Relaxed surfaces of BiSeO4 (C2/c)

Miller indices refer to the conventional cell with roughly a = 8.1 Å, b = 8.0 Å, c = 21.3 Å, beta = 93.4°. A slab's termination, or an adsorbate's site, needn't be the most stable one. Unless it was free, the lattice is the bulk crystal's, which may come from another functional.

A (001) slab (8 Bi, 32 O and 8 Se atoms), relaxed in r2SCAN+rVV10:
48
Lattice="5.6981 0 0 -0.0637 5.6978 0 0 0 37.7646" pbc="T T F"
O 3.762 4.59 7.385
Se 3.466 4.753 8.935
O 1.907 5.087 9.395
O 4.324 0.369 9.666
O 3.965 3.377 9.8
Bi 2.646 1.686 10.522
Se 0.271 4.582 11.36
O 1.432 3.434 11.905
O 0.981 0.339 12.112
O 3.703 1.271 12.314
O 4.755 4.148 12.505
Bi 5.486 1.948 13.54
Bi 2.993 5.218 13.558
O 4.727 0.267 14.735
O 1.916 1.264 14.722
O 3.84 3.158 15.069
O 1.284 3.688 15.261
Se 2.404 2.491 15.829
Bi 5.269 4.765 16.542
O 3.931 0.827 17.627
O 1.316 0.225 17.706
O 0.277 2.811 17.814
O 3.223 4.031 17.812
Se 2.738 5.54 18.314
Se 0.206 2.818 19.451
O 5.419 4.327 19.953
O 2.667 5.547 19.951
O 4.775 1.834 20.137
O 1.692 2.436 20.059
Bi 3.373 3.593 21.222
Se 0.604 0.17 21.935
O 1.66 4.67 22.503
O 4.802 5.2 22.696
O 1.091 1.396 23.042
O 3.979 2.393 23.029
Bi 3.219 0.712 24.225
Bi 5.649 3.14 24.207
O 3.887 4.21 25.26
O 5.003 1.389 25.45
O 2.027 2.322 25.653
O 1.512 4.924 25.86
Se 2.673 3.777 26.405
Bi 0.362 0.975 27.242
O 4.677 4.981 27.965
O 4.381 2.292 28.099
O 1.038 3.272 28.37
Se 5.176 3.605 28.83
O 4.88 3.768 30.379

A (10-2) slab (32 Bi, 128 O and 32 Se atoms), relaxed in r2SCAN+rVV10:
192
Lattice="8.0133 0 0 0 25.9942 0 0 0 27.8939" pbc="T T F"
O 1.033 1.694 7.447
O 6.98 14.691 7.447
O 2.425 6.916 7.915
O 5.588 19.914 7.915
O 6.097 2.908 8.093
O 3.249 3.183 8.131
O 3.549 10.079 8.068
O 1.917 15.905 8.093
O 4.764 16.18 8.131
O 4.464 23.076 8.068
O 5.045 6.471 8.361
O 2.968 19.468 8.361
O 6.764 0.318 8.584
Se 1.811 2.634 8.574
O 1.25 13.315 8.584
Se 6.202 15.631 8.574
O 7.625 10.171 8.751
O 0.388 23.168 8.751
Bi 7.167 12.664 8.895
Bi 0.847 25.661 8.895
Bi 6.957 5.272 8.963
Se 3.453 6.183 8.998
O 7.583 7.403 8.965
Bi 5.941 8.865 9.047
Se 3.52 11.456 8.997
Bi 1.056 18.269 8.963
Se 4.561 19.18 8.998
O 0.43 20.4 8.965
Bi 2.073 21.862 9.047
Se 4.493 24.453 8.997
O 0.885 3.883 9.14
Bi 1.333 8.8 9.076
O 7.128 16.88 9.14
Bi 6.681 21.797 9.076
Se 6.066 1.726 9.187
Se 1.947 14.723 9.187
O 4.594 1.247 9.774
O 1.844 1.442 9.817
O 3.42 14.245 9.774
O 6.169 14.439 9.817
O 5.012 11.221 9.946
O 3.001 24.218 9.946
O 2.272 10.987 10.099
O 5.741 23.984 10.099
O 3.519 7.563 10.166
O 4.495 20.56 10.166
O 5.142 4.564 10.498
O 2.872 17.561 10.498
O 6.854 2.148 10.59
O 1.159 15.145 10.59
O 7.627 12.518 11.089
O 0.386 25.515 11.089
O 7.35 5.593 11.217
O 6.317 8.97 11.242
O 0.663 18.591 11.217
O 1.696 21.967 11.242
O 1 8.623 11.445
O 7.013 21.62 11.445
O 2.209 5.466 11.521
O 5.804 18.463 11.521
O 2.956 2.912 11.831
O 5.058 15.909 11.831
Se 5.907 5.063 11.883
Se 2.107 18.06 11.883
Bi 4.91 1.711 12.13
Bi 3.103 14.708 12.13
Se 0.493 0.929 12.152
Se 7.521 13.926 12.152
Se 7.517 8.33 12.339
Bi 5.245 11.129 12.282
O 3.554 12.517 12.307
Se 0.496 21.327 12.339
Bi 2.768 24.127 12.282
O 4.459 25.514 12.307
Bi 3.143 7.515 12.369
O 3.553 9.756 12.408
Bi 1.871 11.14 12.362
Bi 4.87 20.512 12.369
O 4.46 22.753 12.408
Bi 6.142 24.137 12.362
Se 2.166 4.174 12.537
Se 5.848 17.171 12.537
O 5.199 6.368 12.591
O 2.815 19.365 12.591
O 0.663 3.691 12.965
O 5.959 3.834 12.952
O 7.351 16.688 12.965
O 2.054 16.831 12.952
O 7.042 0.586 13.057
O 0.971 13.583 13.057
O 1.706 0.299 13.183
O 6.307 13.296 13.183
O 7.574 9.699 13.348
O 0.439 22.696 13.348
O 1.097 7.035 13.935
O 6.916 20.032 13.935
O 2.91 4.613 13.959
O 5.104 17.61 13.959
O 4.446 1.948 14.546
O 3.568 14.945 14.546
O 2.301 11.348 14.711
O 5.713 24.345 14.711
O 4.978 11.061 14.837
O 3.036 24.058 14.837
O 6.061 7.814 14.941
O 3.344 7.957 14.929
O 1.952 20.811 14.941
O 4.669 20.954 14.929
O 6.821 5.279 15.303
O 1.192 18.276 15.303
Se 1.841 7.474 15.357
Se 6.172 20.471 15.357
Bi 2.135 0.507 15.532
O 0.454 1.892 15.486
Bi 0.864 4.133 15.525
Bi 5.878 13.504 15.532
O 7.56 14.889 15.486
Bi 7.15 17.13 15.525
Bi 6.775 0.518 15.612
Se 4.503 3.317 15.555
O 7.561 12.128 15.586
Bi 1.239 13.515 15.612
Se 3.511 16.314 15.555
O 0.452 25.125 15.586
Se 3.514 10.719 15.742
Se 4.499 23.716 15.742
Bi 7.109 9.936 15.764
Bi 0.904 22.933 15.764
Se 6.113 6.584 16.011
Se 1.9 19.581 16.011
O 1.051 8.735 16.063
O 6.962 21.733 16.063
O 3.007 3.025 16.449
O 1.798 6.181 16.373
O 5.007 16.022 16.449
O 6.216 19.179 16.373
O 5.702 2.678 16.652
O 4.67 6.054 16.677
O 2.311 15.675 16.652
O 3.343 19.051 16.677
O 3.621 12.126 16.805
O 4.393 25.123 16.805
O 5.166 9.5 17.304
O 2.847 22.497 17.304
O 6.878 7.083 17.396
O 1.135 20.081 17.396
O 0.488 4.085 17.728
O 7.525 17.082 17.728
O 1.734 0.66 17.795
O 6.279 13.657 17.795
O 7.008 0.426 17.948
O 1.005 13.423 17.948
O 2.163 10.206 18.076
O 7.426 10.4 18.12
O 5.851 23.203 18.076
O 0.587 23.397 18.12
Se 5.954 9.922 18.707
Se 2.059 22.919 18.707
Bi 2.674 2.848 18.818
Bi 6.079 2.782 18.847
O 3.122 7.764 18.754
Bi 1.934 15.779 18.847
Bi 5.339 15.845 18.818
O 4.892 20.761 18.754
Se 0.486 0.192 18.897
O 4.437 4.244 18.928
Se 0.554 5.464 18.896
Bi 5.063 6.376 18.931
Se 7.527 13.189 18.897
O 3.577 17.241 18.928
Se 7.459 18.461 18.896
Bi 2.951 19.373 18.931
Bi 3.16 11.981 18.999
Bi 4.853 24.978 18.999
O 4.395 1.476 19.143
O 3.618 14.473 19.143
Se 2.195 9.014 19.319
O 5.256 11.329 19.31
Se 5.818 22.011 19.319
O 2.757 24.327 19.31
O 6.975 5.177 19.533
O 1.038 18.174 19.533
O 0.457 1.568 19.826
O 0.758 8.464 19.763
O 5.923 8.739 19.801
O 7.556 14.566 19.826
O 7.255 21.462 19.763
O 2.09 21.736 19.801
O 1.581 4.731 19.979
O 6.432 17.728 19.979
O 2.974 9.953 20.447
O 5.04 22.95 20.447

A (010) slab (24 Bi, 96 O and 24 Se atoms), relaxed in r2SCAN+rVV10:
144
Lattice="8.1033 0 0 1.2613 21.2682 0 0 0 29.1513" pbc="T T F"
O 4.693 11.525 6.921
O 5.303 20.377 6.921
Se 4.591 11.073 8.445
Se 5.404 20.829 8.445
O 4.551 1.218 8.606
O 4.183 9.416 8.606
Bi 0.315 5.317 8.696
O 6.4 4.239 9.046
O 2.334 6.395 9.046
O 6.029 10.992 9.298
O 3.487 11.977 9.293
O 6.508 19.926 9.293
O 3.966 20.91 9.298
Bi 0.946 15.951 9.443
Bi 2.753 2.022 9.7
Bi 5.981 8.612 9.7
O 7.086 14.785 9.724
O 2.91 17.118 9.724
Se 6.062 3.043 10.171
O 1.029 4.077 10.198
O 7.705 6.557 10.198
Se 2.672 7.591 10.171
O 4.35 3.345 10.373
O 4.383 7.289 10.373
O 0.7 11.661 11.04
Se 6.553 13.801 10.981
O 1.681 14.764 11.005
O 8.314 17.138 11.005
Se 3.442 18.101 10.981
O 9.296 20.241 11.04
O 4.876 14.27 11.115
O 5.119 17.632 11.115
Bi 3.044 12.933 11.363
Bi 6.951 18.97 11.363
O 5.41 0.944 11.671
O 2.708 1.22 11.694
O 6.51 3.786 11.708
O 2.224 6.848 11.708
O 6.026 9.414 11.694
O 3.324 9.69 11.671
Bi 0.315 5.317 11.903
O 4.858 11.745 12.402
O 7.079 14.67 12.404
O 2.916 17.232 12.404
O 5.137 20.157 12.402
Se 4.039 0.519 12.464
Bi 4.367 5.317 12.515
Se 4.695 10.115 12.464
O 8.152 1.187 12.645
O 0.582 9.447 12.645
Se 8.726 11.097 12.573
Se 1.269 20.806 12.573
Bi 0.946 15.951 12.748
O 2.356 4.127 12.955
O 6.378 6.507 12.955
Bi 4.998 15.951 13.214
O 1.995 11.662 13.323
O 8 20.24 13.323
O 7.409 11.679 13.386
O 2.586 20.223 13.386
O 3.041 14.393 13.52
O 6.955 17.51 13.52
Bi 6.394 2.359 13.847
Bi 2.34 8.275 13.847
O 4.09 1.222 13.937
O 4.644 9.412 13.937
Se 1.854 3.007 14.146
Se 6.88 7.627 14.146
O 5.112 4.157 14.177
O 3.622 6.477 14.177
O 8.308 3.574 14.26
O 0.426 7.06 14.26
O 8.939 14.208 14.891
O 1.056 17.694 14.891
Se 2.485 13.642 15.005
O 5.743 14.791 14.974
O 4.252 17.112 14.974
Se 7.51 18.261 15.005
O 4.721 11.856 15.214
O 5.275 20.046 15.214
Bi 7.024 12.993 15.305
Bi 2.971 18.909 15.305
O 2.41 3.758 15.631
O 6.324 6.876 15.631
O 1.365 1.028 15.828
O 6.779 1.045 15.766
O 1.955 9.589 15.766
O 7.369 9.606 15.828
Bi 4.367 5.317 15.937
O 2.987 14.762 16.196
O 7.008 17.141 16.196
Bi 0.315 5.317 16.404
O 8.783 11.821 16.507
O 1.212 20.081 16.507
Se 8.095 0.463 16.578
Se 0.639 10.171 16.578
Bi 4.998 15.951 16.636
O 4.228 1.111 16.75
O 6.449 4.036 16.747
O 2.285 6.598 16.747
O 4.506 9.523 16.75
Se 4.669 11.153 16.687
Se 5.326 20.749 16.687
Bi 0.946 15.951 17.249
O 7.141 14.42 17.443
O 2.854 17.482 17.443
O 6.041 11.578 17.48
O 3.338 11.854 17.457
O 6.657 20.048 17.457
O 3.955 20.324 17.48
Bi 2.413 2.299 17.789
Bi 6.321 8.336 17.789
O 4.245 3.636 18.036
O 4.489 6.998 18.036
O 0.069 1.027 18.111
O 1.051 4.13 18.146
O 7.683 6.504 18.146
O 8.665 9.607 18.111
Se 5.922 3.167 18.17
Se 2.812 7.467 18.17
O 4.981 13.979 18.779
O 5.014 17.924 18.779
Se 6.692 13.678 18.981
O 1.66 14.711 18.954
O 8.335 17.191 18.954
Se 3.303 18.225 18.981
O 6.455 4.151 19.428
O 2.279 6.484 19.428
Bi 3.383 12.656 19.451
Bi 6.612 19.246 19.451
Bi 0.315 5.317 19.708
O 5.399 0.358 19.853
O 2.856 1.343 19.859
O 5.877 9.291 19.859
O 3.335 10.276 19.853
O 7.031 14.874 20.106
O 2.964 17.029 20.106
O 5.182 11.852 20.545
Bi 0.946 15.951 20.455
O 4.813 20.05 20.545
Se 3.961 0.439 20.706
Se 4.773 10.195 20.706
O 4.062 0.891 22.23
O 4.672 9.743 22.23

A (010) slab (24 Bi, 96 O and 24 Se atoms), relaxed in r2SCAN+rVV10 with the first 64 atoms held:
144
Lattice="8.1033 0 0 1.2613 21.2682 0 0 0 28.8168" pbc="T T F"
O 4.139 1.273 11.737
O 4.595 9.361 11.737
Se 1.869 3.049 11.849
Se 6.865 7.585 11.849
O 0.243 3.589 11.929
O 5.118 4.164 11.894
O 3.616 6.471 11.894
O 8.491 7.045 11.929
O 0.873 14.223 12.881
O 5.748 14.798 12.916
O 4.247 17.105 12.916
O 9.122 17.679 12.881
Se 2.5 13.683 12.961
Se 7.496 18.219 12.961
O 4.77 11.908 13.073
O 5.226 19.995 13.073
O 2.438 3.811 13.311
O 6.296 6.823 13.311
Bi 7.017 12.979 13.326
Bi 2.978 18.924 13.326
O 1.366 1.09 13.533
O 6.767 1.232 13.486
O 1.967 9.402 13.486
O 7.368 9.545 13.533
Bi 4.367 5.317 13.574
Bi 0.315 5.317 14.23
O 0.746 11.652 14.203
O 3.01 14.771 14.173
O 6.986 17.132 14.173
O 9.249 20.25 14.203
Se 8.072 0.605 14.257
Se 0.662 10.029 14.257
O 4.167 1.018 14.614
O 6.431 4.136 14.644
O 2.303 6.498 14.644
O 4.567 9.616 14.614
Se 4.651 11.239 14.559
Bi 4.998 15.951 14.587
Se 5.345 20.663 14.559
Bi 0.946 15.951 15.243
O 6.049 11.724 15.284
O 3.346 11.866 15.331
O 6.65 20.036 15.331
O 3.946 20.179 15.284
Bi 2.335 2.345 15.491
Bi 6.399 8.289 15.491
O 7.12 14.446 15.506
O 2.875 17.457 15.506
O 0.087 1.273 15.744
O 8.647 9.361 15.744
Se 5.921 3.049 15.856
O 4.294 3.589 15.936
O 1.066 4.164 15.901
O 7.668 6.471 15.901
O 4.44 7.045 15.936
Se 2.813 7.585 15.856
O 4.925 14.223 16.888
O 1.697 14.798 16.923
O 8.299 17.105 16.923
O 5.07 17.679 16.888
Se 6.551 13.683 16.968
Se 3.444 18.219 16.968
O 0.718 11.908 17.079
O 9.277 19.995 17.079
Bi 0.946 15.951 7.456
O 7.054 14.823 7.665
O 2.941 17.079 7.665
O 8.696 11.731 8.892
Se 6.521 13.85 8.94
Se 3.475 18.053 8.94
O 1.3 20.171 8.892
O 1.638 14.76 9.021
O 8.357 17.143 9.021
O 4.848 14.309 9.075
O 5.147 17.593 9.075
O 2.737 1.085 9.388
O 5.996 9.55 9.388
O 5.5 1.065 9.543
O 3.234 9.569 9.543
Bi 3.018 12.944 9.464
Bi 6.977 18.958 9.464
Se 4.03 0.617 10.211
Se 4.704 10.017 10.211
Bi 4.367 5.317 10.313
O 4.691 11.703 10.263
O 7.07 14.726 10.336
O 2.925 17.176 10.336
O 5.304 20.199 10.263
Se 8.58 11.238 10.438
Se 1.415 20.664 10.438
O 0.124 1.017 10.669
O 2.472 4.132 10.68
O 6.262 6.502 10.68
O 8.61 9.617 10.669
Bi 0.946 15.951 10.737
O 1.872 11.873 11.157
O 7.294 11.872 11.242
Bi 4.998 15.951 11.166
O 2.701 20.03 11.242
O 8.123 20.03 11.157
O 3.056 14.373 11.399
O 6.939 17.529 11.399
Bi 6.432 2.272 11.517
Bi 2.302 8.362 11.517
Bi 3.011 12.906 17.3
Bi 6.984 18.996 17.3
O 6.477 3.739 17.418
O 2.256 6.895 17.418
O 2.612 1.238 17.575
O 6.122 9.396 17.575
O 5.293 1.238 17.66
Bi 0.315 5.317 17.651
O 3.441 9.396 17.66
Bi 4.367 5.317 18.079
O 4.806 11.652 18.147
O 7.154 14.766 18.136
O 2.841 17.136 18.136
O 5.189 20.251 18.147
Se 3.898 0.604 18.378
Se 4.836 10.03 18.378
O 2.388 4.092 18.481
O 6.346 6.542 18.481
Bi 0.946 15.951 18.504
O 8.112 1.069 18.553
O 0.622 9.565 18.553
Se 8.712 11.251 18.605
Se 1.283 20.651 18.605
O 2.079 11.699 19.273
O 7.916 20.203 19.273
Bi 6.439 2.31 19.353
Bi 2.295 8.324 19.353
O 7.42 11.719 19.428
O 2.575 20.184 19.428
O 8.269 3.675 19.742
O 0.464 6.959 19.742
O 5.059 4.126 19.796
O 3.675 6.509 19.796
O 4.013 1.097 19.924
Se 1.838 3.215 19.877
Se 6.896 7.419 19.877
O 4.721 9.537 19.924
O 2.372 4.189 21.152
O 6.362 6.445 21.152
Bi 4.367 5.317 21.361

A (001) slab (16 Bi, 64 O and 16 Se atoms), relaxed in r2SCAN+rVV10 with the first 50 atoms held:
96
Lattice="5.6981 0 0 -0.0637 5.6978 0 0 0 59.0329" pbc="T T F"
Se 2.752 5.518 18.277
Se 0.192 2.84 19.487
O 2.654 5.539 19.901
O 5.405 4.338 19.972
O 1.662 2.471 20.114
O 4.76 1.866 20.156
Bi 3.34 3.627 21.227
Se 0.598 0.191 21.931
O 1.634 4.688 22.471
O 4.8 5.249 22.694
O 1.087 1.411 23.019
O 3.954 2.443 23.046
Bi 3.307 0.721 24.199
Bi 5.663 3.103 24.199
O 5.022 1.387 25.353
O 3.958 4.207 25.38
O 2.12 2.264 25.705
O 1.531 4.791 25.927
Se 2.743 3.704 26.467
Bi 0.514 0.786 27.172
O 4.436 2.187 28.243
O 5.011 4.794 28.284
O 1.202 2.86 28.427
O 2.433 0.122 28.498
Se 5.397 3.328 28.911
Se 2.412 0.22 30.122
O 5.376 3.426 30.535
O 0.909 0.688 30.606
O 2.734 4.451 30.748
O 3.373 1.36 30.79
Bi 1.597 2.761 31.861
Se 5.002 5.541 32.566
O 0.516 4.455 33.105
O -0.009 1.283 33.328
O 2.787 2.16 33.68
O 3.787 5.038 33.653
Bi 2.146 0.444 34.833
Bi 4.502 2.826 34.833
O 3.855 1.104 35.987
O 1.024 2.136 36.014
O 2.946 3.996 36.339
O 0.413 4.557 36.562
Se 1.513 3.357 37.101
Bi 4.405 5.619 37.806
O 0.448 1.077 38.919
O 3.049 1.681 38.877
O 5.091 3.707 39.132
O 2.34 4.907 39.061
Se 1.919 0.707 39.545
Se 4.993 3.727 40.756
O 3.78 4.546 7.364
Se 3.484 4.71 8.913
O 1.923 5.041 9.372
O 4.341 0.325 9.646
O 3.983 3.333 9.779
Bi 2.661 1.644 10.5
Se 0.289 4.54 11.336
O 1.449 3.391 11.882
O 0.999 0.297 12.086
O 3.72 1.231 12.291
O 4.773 4.109 12.481
Bi 5.505 1.908 13.517
Bi 3.013 5.179 13.536
O 4.745 0.229 14.713
O 1.934 1.225 14.697
O 3.852 3.118 15.045
O 1.293 3.643 15.243
Se 2.421 2.449 15.807
Bi 5.293 4.726 16.523
O 1.338 0.208 17.648
O 3.958 0.8 17.607
O 3.234 4.004 17.791
O 0.299 2.814 17.853
O 1.812 0.734 41.18
O 4.512 5.242 41.242
O 3.851 2.747 41.425
O 0.773 3.339 41.385
Bi 2.452 4.519 42.51
Se 5.388 1.099 43.226
O 0.754 5.602 43.79
O 3.957 0.429 43.988
O 0.177 2.323 44.336
O 3.064 3.319 44.32
Bi 2.304 1.639 45.516
Bi 4.732 4.067 45.497
O 2.972 5.137 46.551
O 4.089 2.317 46.742
O 1.112 3.25 46.947
O 0.661 0.156 47.151
Se 1.758 4.706 47.697
Bi 5.148 1.903 48.533
O 3.826 0.214 49.254
O 3.468 3.223 49.387
O 0.124 4.205 49.661
Se 4.261 4.536 50.12
O 3.965 4.699 51.669
